Relaxed structures: Ba3InO

In Ba3InO, a fraction x of the O atoms was replaced by N. Every composition used one cell of 10 atoms with 2 of these sites, and the atoms and the lattice relaxed.

Ba3InO (Pm-3m), relaxed in SCAN (VASP):
{"group": "Pm-3m", "cell": {"a": 5.484}, "sites": [["Ba", "3c", 0, 0.5, 0.5], ["In", "1a", 0, 0, 0], ["O", "1b", 0.5, 0.5, 0.5]]}

Ba6In2ON (Fm-3m), relaxed in PBEsol (our DFT code):
{"group": "Fm-3m", "cell": {"a": 10.908}, "sites": [["Ba", "24e", 0, 0, 0.2483], ["In", "8c", 0.25, 0.25, 0.25], ["N", "4a", 0, 0, 0], ["O", "4b", 0, 0, 0.5]]}

Ba6In2ON (Fm-3m), relaxed in TM (VASP):
{"group": "Fm-3m", "cell": {"a": 10.992}, "sites": [["Ba", "24e", 0, 0, 0.2484], ["In", "8c", 0.25, 0.25, 0.25], ["N", "4a", 0, 0, 0], ["O", "4b", 0, 0, 0.5]]}

Ba6In2ON (Fm-3m), relaxed in SCAN (VASP):
{"group": "Fm-3m", "cell": {"a": 11.047}, "sites": [["Ba", "24e", 0, 0, 0.2483], ["In", "8c", 0.25, 0.25, 0.25], ["N", "4a", 0, 0, 0], ["O", "4b", 0, 0, 0.5]]}

Ba6In2ON (Fm-3m), relaxed in HSE06 (our DFT code):
{"group": "Fm-3m", "cell": {"a": 11.095}, "sites": [["Ba", "24e", 0, 0, 0.2477], ["In", "8c", 0.25, 0.25, 0.25], ["N", "4a", 0, 0, 0], ["O", "4b", 0, 0, 0.5]]}

Ba6In2ON (Fm-3m), relaxed in LDA (SIESTA):
{"group": "Fm-3m", "cell": {"a": 10.809}, "sites": [["Ba", "24e", 0, 0, 0.2489], ["In", "8c", 0.25, 0.25, 0.25], ["N", "4a", 0, 0, 0], ["O", "4b", 0, 0, 0.5]]}

Ba3InN (Pm-3m), relaxed in r2SCAN (our DFT code):
{"group": "Pm-3m", "cell": {"a": 5.58}, "sites": [["Ba", "3c", 0, 0.5, 0.5], ["In", "1a", 0, 0, 0], ["N", "1b", 0.5, 0.5, 0.5]]}

Ba3InN (Pm-3m), relaxed in PBEsol (our DFT code):
{"group": "Pm-3m", "cell": {"a": 5.486}, "sites": [["Ba", "3c", 0, 0.5, 0.5], ["In", "1a", 0, 0, 0], ["N", "1b", 0.5, 0.5, 0.5]]}

Ba3InN (Pm-3m), relaxed in TM (VASP):
{"group": "Pm-3m", "cell": {"a": 5.53}, "sites": [["Ba", "3c", 0, 0.5, 0.5], ["In", "1a", 0, 0, 0], ["N", "1b", 0.5, 0.5, 0.5]]}

Ba3InN (Pm-3m), relaxed in HSE06 (our DFT code):
{"group": "Pm-3m", "cell": {"a": 5.593}, "sites": [["Ba", "3c", 0, 0.5, 0.5], ["In", "1a", 0, 0, 0], ["N", "1b", 0.5, 0.5, 0.5]]}

Ba3InN (Pm-3m), relaxed in LDA (SIESTA):
{"group": "Pm-3m", "cell": {"a": 5.437}, "sites": [["Ba", "3c", 0, 0.5, 0.5], ["In", "1a", 0, 0, 0], ["N", "1b", 0.5, 0.5, 0.5]]}
